Relaxed structures: I4/mmm Ba2ZnN2(110) on Pn-3m Cu2O(110)

2 cells of Ba2ZnN2(110) on 3 of Cu2O(110), with [1-10] along [1-10]; the film is strained by +2.3% and −1.5% in the plane and +0.2% along its normal. The learned potential PET-MAD placed the film on the substrate, for up to three pairs of terminations. DFT then relaxed up to 6 Å on each side of the interface, with the rest of the substrate held and the rest of the film rigid, and the same atoms of each slab alone.

The strained slab of I4/mmm Ba2ZnN2(110) alone (32 Ba, 32 N and 16 Zn atoms), relaxed in r2SCAN+rVV10:
80
Lattice="0 5.996 0 -12.7194 0 0 0 0 33.6" pbc="T T F"
Ba -8.686 0.048 6.554
Ba -4.614 0.023 6.556
Zn -0.291 0.033 6.576
Ba -10.973 3.027 6.556
Zn -6.65 3.031 6.576
Ba -2.326 3.04 6.556
N -11.192 0.109 6.699
N -8.467 2.941 6.699
N -4.833 3.12 6.699
N -2.108 5.95 6.699
Zn -6.649 0.034 9.407
N -4.836 0.084 9.39
N -2.103 2.985 9.389
Zn -0.289 3.033 9.406
N -11.195 3.08 9.389
N -8.463 5.981 9.389
Ba -11.059 0.034 9.465
Ba -2.239 0.033 9.466
Ba -8.598 3.033 9.465
Ba -4.7 3.03 9.466
Ba -8.625 0.05 12.397
Ba -4.67 0.009 12.399
Zn -0.286 0.033 12.398
N -11.196 0.18 12.396
N -8.456 2.901 12.396
Ba -11.03 3.007 12.399
Zn -6.646 3.031 12.398
Ba -2.265 3.048 12.397
N -4.837 3.178 12.396
N -2.096 5.899 12.396
Ba -11.03 0.009 15.336
Zn -6.646 0.033 15.336
Ba -2.265 0.05 15.335
N -4.837 0.18 15.333
N -2.096 2.901 15.334
Ba -8.625 3.048 15.335
Ba -4.67 3.007 15.336
Zn -0.286 3.031 15.336
N -11.196 3.178 15.333
N -8.456 5.899 15.334
Ba -8.625 0.05 18.272
Ba -4.67 0.009 18.273
Zn -0.286 0.033 18.273
N -11.196 0.18 18.271
N -8.456 2.901 18.271
Ba -11.03 3.007 18.273
Zn -6.646 3.031 18.273
Ba -2.265 3.048 18.272
N -4.837 3.178 18.271
N -2.096 5.899 18.271
Ba -11.03 0.009 21.211
Zn -6.646 0.033 21.21
Ba -2.265 0.05 21.209
N -4.837 0.18 21.208
N -2.096 2.901 21.208
Ba -8.625 3.048 21.209
Ba -4.67 3.007 21.211
Zn -0.286 3.031 21.21
N -11.196 3.178 21.208
N -8.456 5.899 21.208
Ba -8.604 0.036 24.132
Ba -4.692 0.027 24.134
Ba -11.052 3.025 24.134
Ba -2.244 3.034 24.132
Zn -0.289 0.033 24.209
N -11.195 0.131 24.219
N -8.463 2.942 24.22
Zn -6.649 3.031 24.209
N -4.836 3.129 24.219
N -2.104 5.94 24.22
N -4.844 0.179 26.901
N -2.096 2.885 26.9
N -11.203 3.177 26.901
N -8.456 5.883 26.9
Ba -10.957 0.019 27.039
Zn -6.65 0.03 27.035
Ba -2.34 0.046 27.039
Ba -8.7 3.044 27.039
Ba -4.597 3.017 27.039
Zn -0.29 3.028 27.035
